Relaxed structures: Pnma CaZrO3(010) on P21/c Ca3WO6(001)

1 cell of CaZrO3(010) on 1 of Ca3WO6(001), with [001] along [100]; the film is strained by +0.8% and −1.0% in the plane and +0.2% along its normal. The learned potential PET-MAD placed the film on the substrate, for up to three pairs of terminations. DFT then relaxed up to 6 Å on each side of the interface, with the rest of the substrate held and the rest of the film rigid, and the same atoms of each slab alone.

The interface (25 Ca, 60 O, 5 W and 10 Zr atoms), relaxed in r2SCAN+rVV10:
100
Lattice="5.5181 0 0 0 5.8114 0 0 0 51.84" pbc="T T F"
O 0.948 4.418 6.632
O 1.636 1.131 7.162
Ca 2.792 3.073 7.202
W 0.288 5.799 7.601
O 4.601 1.487 7.795
O 4.194 4.713 7.907
Ca 3.065 0.414 9.262
Ca 5.452 3.156 9.322
O 0.895 5.412 9.272
O 2.243 2.666 9.507
O 3.798 4.499 10.801
O 4.402 1.844 10.882
W 2.839 2.919 11.316
Ca 0.091 5.791 11.39
O 1.284 3.922 11.738
O 1.936 1.302 11.9
O 3.485 3.217 13.128
Ca 0.178 2.558 13.277
Ca 2.752 5.464 13.374
O 4.964 0.311 13.522
O 0.994 4.208 14.751
O 1.647 1.016 14.913
W 0.073 0 15.317
Ca 2.833 2.906 15.317
O 4.019 4.796 15.721
O 4.671 1.604 15.883
O 0.702 5.5 17.112
Ca 2.913 0.348 17.261
Ca 5.487 3.253 17.357
O 2.18 2.595 17.506
O 3.729 4.51 18.734
O 4.381 1.89 18.896
Ca 0.049 0 19.301
W 2.808 2.906 19.301
O 1.235 3.922 19.705
O 1.887 1.302 19.867
O 3.446 3.226 21.085
Ca 0.125 2.564 21.254
Ca 2.701 5.461 21.337
O 4.92 0.3 21.479
O 0.938 4.208 22.753
O 1.61 0.982 22.879
W 0.009 0.012 23.268
Ca 2.784 2.905 23.265
O 3.974 4.808 23.681
O 4.642 1.626 23.773
Ca 2.848 0.367 25.227
O 0.591 5.565 25.155
O 2.117 2.61 25.348
Ca 5.469 3.228 25.272
O 3.859 4.656 26.745
O 4.459 1.75 26.79
Zr 2.757 2.91 27.229
Zr 5.511 0.013 27.267
O 1.677 1.151 27.735
O 1.083 4.09 27.699
O 4.908 0.245 29.233
Ca 0.082 2.596 29.241
O 3.366 3.167 29.259
Ca 2.664 5.491 29.256
O 1.669 1.165 30.788
O 1.073 4.073 30.782
Zr 5.511 0.004 31.25
Zr 2.758 2.91 31.238
O 4.434 1.747 31.705
O 3.832 4.658 31.71
Ca 2.833 0.321 33.242
O 2.161 2.667 33.241
Ca 5.433 3.227 33.242
O 0.585 5.573 33.242
O 4.43 1.757 34.788
O 3.831 4.665 34.789
Zr 5.511 0.017 35.245
Zr 2.752 2.922 35.245
O 1.671 1.181 35.701
O 1.073 4.085 35.7
O 4.92 0.271 37.248
Ca 0.073 2.618 37.248
O 3.343 3.176 37.248
Ca 2.672 5.523 37.248
O 1.672 1.181 38.794
O 1.076 4.088 38.793
Zr 5.512 0.017 39.251
Zr 2.753 2.922 39.251
O 4.432 1.758 39.709
O 3.833 4.664 39.709
Ca 2.82 0.341 41.232
O 2.159 2.672 41.236
Ca 5.445 3.245 41.232
O 0.588 5.577 41.236
O 4.49 1.843 42.853
O 3.772 4.749 42.853
Zr 0.013 0.005 43.278
Zr 2.733 2.91 43.279
O 1.722 1.147 43.7
O 1.02 4.05 43.697
Ca 5.386 2.552 45.038
Ca 2.878 5.459 45.038
O 4.979 0.324 45.213
O 3.284 3.227 45.214

The strained slab of Pnma CaZrO3(010) alone (10 Ca, 30 O and 10 Zr atoms), relaxed in r2SCAN+rVV10:
50
Lattice="5.5181 0 0 0 5.8114 0 0 0 32" pbc="T T F"
O 4.453 1.777 6.83
O 3.813 4.682 6.829
Zr 2.88 2.898 7.278
Zr 5.385 5.803 7.278
O 1.572 1.318 7.642
O 1.176 4.224 7.642
Ca 0.151 2.639 9.068
Ca 2.596 5.545 9.069
O 4.885 0.231 9.19
O 3.381 3.137 9.19
O 1.654 1.182 10.71
O 1.092 4.088 10.71
Zr 5.512 0.016 11.203
Zr 2.752 2.922 11.203
O 4.402 1.716 11.685
O 3.863 4.621 11.685
Ca 2.832 0.317 13.186
O 2.161 2.662 13.186
Ca 5.433 3.222 13.186
O 0.585 5.569 13.186
O 4.429 1.752 14.732
O 3.831 4.66 14.734
Zr 5.511 0.012 15.189
Zr 2.752 2.917 15.189
O 1.67 1.176 15.646
O 1.072 4.081 15.644
O 4.92 0.266 17.192
Ca 0.073 2.613 17.192
O 3.343 3.171 17.192
Ca 2.671 5.518 17.192
O 1.672 1.176 18.738
O 1.076 4.083 18.738
Zr 5.511 0.012 19.196
Zr 2.752 2.917 19.195
O 4.432 1.754 19.653
O 3.833 4.659 19.653
Ca 2.82 0.336 21.177
O 2.158 2.667 21.18
Ca 5.444 3.24 21.177
O 0.587 5.572 21.18
O 4.49 1.838 22.797
O 3.771 4.744 22.797
Zr 0.013 0 23.223
Zr 2.732 2.906 23.224
O 1.722 1.142 23.645
O 1.019 4.045 23.641
Ca 5.386 2.547 24.983
Ca 2.878 5.454 24.982
O 4.978 0.319 25.158
O 3.283 3.222 25.158

The interface (25 Ca, 60 O, 5 W and 10 Zr atoms), relaxed in r2SCAN+rVV10:
100
Lattice="5.5181 0 0 0 5.8114 0 0 0 51.84" pbc="T T F"
O 0.672 5.48 6.734
Ca 2.68 0.311 7.074
O 2.389 2.595 7.056
Ca 0.253 3.37 7.099
O 3.769 4.553 8.35
O 4.558 1.985 8.533
Ca 0.073 0.022 8.861
W 2.929 2.909 8.856
O 1.299 3.881 9.239
O 2.031 1.234 9.339
O 3.476 3.202 10.684
Ca 0.183 2.562 10.81
Ca 2.757 5.456 10.908
O 4.964 0.319 11.069
O 0.994 4.208 12.286
O 1.647 1.016 12.448
W 0.073 0 12.852
Ca 2.833 2.906 12.852
O 4.019 4.796 13.257
O 4.671 1.604 13.419
O 0.702 5.5 14.647
Ca 2.913 0.348 14.796
Ca 5.487 3.253 14.892
O 2.18 2.595 15.041
O 3.729 4.51 16.27
O 4.381 1.89 16.432
Ca 0.049 0 16.836
W 2.808 2.906 16.836
O 1.235 3.922 17.24
O 1.887 1.302 17.402
O 3.436 3.217 18.631
Ca 0.129 2.558 18.779
Ca 2.703 5.464 18.876
O 4.915 0.311 19.024
O 0.945 4.208 20.253
O 1.592 1.025 20.404
W 0.028 0.001 20.819
Ca 2.788 2.905 20.814
O 3.977 4.792 21.238
O 4.62 1.599 21.395
O 0.676 5.495 22.6
Ca 2.872 0.344 22.782
Ca 5.442 3.26 22.854
O 2.144 2.61 22.996
O 3.685 4.511 24.274
O 4.354 1.925 24.396
Ca 0.012 0.004 24.783
W 2.752 2.897 24.785
O 1.201 3.912 25.201
O 1.869 1.28 25.29
Ca 0.073 2.541 26.747
O 3.335 3.153 26.674
Ca 2.696 5.49 26.791
O 4.863 0.296 26.865
O 1.687 1.157 28.308
O 1.086 4.062 28.264
Zr 5.501 5.809 28.749
Zr 2.739 2.893 28.782
O 3.827 4.629 29.218
O 4.424 1.758 29.25
Ca 2.823 0.306 30.761
O 2.138 2.662 30.751
Ca 5.412 3.228 30.775
O 0.589 5.552 30.777
O 4.416 1.736 32.304
O 3.817 4.643 32.306
Zr 2.739 2.901 32.761
Zr 5.498 5.807 32.761
O 1.657 1.159 33.218
O 1.059 4.064 33.216
O 4.907 0.249 34.764
Ca 0.06 2.596 34.764
O 3.33 3.155 34.764
Ca 2.658 5.501 34.764
O 1.659 1.16 36.31
O 1.063 4.066 36.309
Zr 2.739 2.9 36.767
Zr 5.498 5.807 36.767
O 4.419 1.737 37.225
O 3.82 4.642 37.225
Ca 2.819 0.3 38.771
O 2.148 2.645 38.77
Ca 5.42 3.205 38.771
O 0.572 5.552 38.771
O 4.416 1.736 40.317
O 3.817 4.643 40.319
Zr 5.501 0.006 40.761
Zr 2.736 2.911 40.762
O 1.65 1.168 41.247
O 1.068 4.074 41.247
O 4.878 0.229 42.771
O 3.36 3.134 42.77
Ca 0.124 2.624 42.882
Ca 2.594 5.529 42.88
O 1.569 1.298 44.322
O 1.152 4.204 44.322
Zr 2.865 2.884 44.685
Zr 5.373 5.789 44.684
O 4.451 1.774 45.118
O 3.788 4.68 45.118

The strained slab of Pnma CaZrO3(010) alone (10 Ca, 30 O and 10 Zr atoms), relaxed in r2SCAN+rVV10:
50
Lattice="5.5181 0 0 0 5.8114 0 0 0 32" pbc="T T F"
O 4.955 0.299 6.844
O 3.281 3.205 6.845
Ca 5.379 2.521 7.018
Ca 2.858 5.427 7.017
O 1.706 1.123 8.345
O 1.011 4.028 8.347
Zr 2.722 2.884 8.775
Zr 5.514 5.789 8.775
O 4.475 1.817 9.208
O 3.76 4.723 9.208
Ca 2.811 0.317 10.825
O 2.145 2.652 10.81
Ca 5.427 3.222 10.825
O 0.574 5.558 10.81
O 4.417 1.735 12.345
O 3.818 4.642 12.347
Zr 2.739 2.9 12.802
Zr 5.499 5.806 12.802
O 1.658 1.159 13.259
O 1.06 4.063 13.257
O 4.908 0.249 14.805
Ca 0.06 2.595 14.805
O 3.331 3.154 14.805
Ca 2.659 5.5 14.805
O 1.66 1.159 16.351
O 1.063 4.065 16.351
Zr 2.74 2.899 16.808
Zr 5.499 5.806 16.809
O 4.42 1.736 17.266
O 3.821 4.641 17.266
Ca 2.82 0.299 18.812
O 2.148 2.644 18.812
Ca 5.42 3.204 18.812
O 0.573 5.551 18.812
O 4.417 1.735 20.358
O 3.818 4.642 20.36
Zr 5.502 0.005 20.802
Zr 2.736 2.91 20.803
O 1.651 1.167 21.288
O 1.069 4.073 21.288
O 4.878 0.228 22.812
O 3.361 3.133 22.812
Ca 0.125 2.623 22.923
Ca 2.595 5.529 22.922
O 1.57 1.298 24.363
O 1.153 4.203 24.363
Zr 2.866 2.883 24.726
Zr 5.374 5.788 24.725
O 4.452 1.774 25.159
O 3.789 4.679 25.16

The interface (25 Ca, 60 O, 5 W and 10 Zr atoms), relaxed in r2SCAN+rVV10:
100
Lattice="5.5181 0 0 0 5.8114 0 0 0 53.76" pbc="T T F"
O 0.948 4.418 7.432
O 1.636 1.131 7.962
Ca 2.792 3.073 8.001
W 0.288 5.799 8.4
O 4.601 1.487 8.595
O 4.194 4.713 8.707
Ca 3.065 0.414 10.061
Ca 5.452 3.156 10.121
O 0.895 5.412 10.071
O 2.243 2.666 10.306
O 3.798 4.499 11.6
O 4.402 1.844 11.681
W 2.839 2.919 12.116
Ca 0.091 5.791 12.19
O 1.284 3.922 12.537
O 1.936 1.302 12.699
O 3.485 3.217 13.928
Ca 0.178 2.558 14.076
Ca 2.752 5.464 14.173
O 4.964 0.311 14.321
O 0.994 4.208 15.55
O 1.647 1.016 15.712
W 0.073 0 16.116
Ca 2.833 2.906 16.116
O 4.019 4.796 16.521
O 4.671 1.604 16.683
O 0.702 5.5 17.911
Ca 2.913 0.348 18.06
Ca 5.487 3.253 18.156
O 2.18 2.595 18.305
O 3.729 4.51 19.533
O 4.381 1.89 19.696
Ca 0.049 0 20.1
W 2.808 2.906 20.1
O 1.235 3.922 20.504
O 1.887 1.302 20.666
O 3.443 3.224 21.885
Ca 0.127 2.559 22.042
Ca 2.702 5.462 22.13
O 4.912 0.303 22.277
O 0.926 4.196 23.563
O 1.597 0.996 23.669
W 0.003 0.013 24.076
Ca 2.791 2.922 24.088
O 3.954 4.816 24.467
O 4.622 1.622 24.592
Ca 2.779 0.444 25.895
Ca 0.081 3.246 25.915
O 0.568 5.56 25.926
O 2.169 2.596 26.194
O 5.003 2.676 28.003
O 3.378 5.597 27.978
Ca 0.044 0.415 28.126
Ca 2.818 3.286 28.163
O 1.119 4.691 29.501
O 1.723 1.773 29.551
Zr 2.811 0.049 29.964
Zr 0.047 2.963 29.97
O 4.505 1.173 30.417
O 3.866 4.083 30.437
O 2.211 0.282 31.983
Ca 2.878 2.624 31.999
O 0.647 3.2 31.986
Ca 5.489 5.537 31.998
O 4.484 1.207 33.522
O 3.885 4.111 33.524
Zr 2.806 0.042 33.979
Zr 0.047 2.947 33.979
O 1.724 1.783 34.436
O 1.127 4.69 34.434
Ca 0.127 0.347 35.982
O 4.974 2.693 35.982
Ca 2.725 3.253 35.982
O 3.397 5.6 35.982
O 1.726 1.783 37.528
O 1.13 4.688 37.527
Zr 2.807 0.043 37.985
Zr 0.047 2.948 37.986
O 4.486 1.206 38.443
O 3.887 4.112 38.443
O 2.215 0.298 39.989
Ca 2.886 2.643 39.989
O 0.639 3.203 39.989
Ca 5.487 5.549 39.989
O 4.484 1.207 41.535
O 3.885 4.111 41.537
Zr 2.803 0.032 41.98
Zr 0.05 2.936 41.979
O 1.717 1.775 42.465
O 1.135 4.681 42.465
O 4.945 2.714 43.989
O 3.427 5.62 43.989
Ca 0.192 0.319 44.1
Ca 2.661 3.225 44.099
O 1.636 1.644 45.54
O 1.219 4.55 45.54
Zr 2.932 0.059 45.903
Zr 5.44 2.965 45.902
O 4.518 1.169 46.336
O 3.855 4.074 46.337
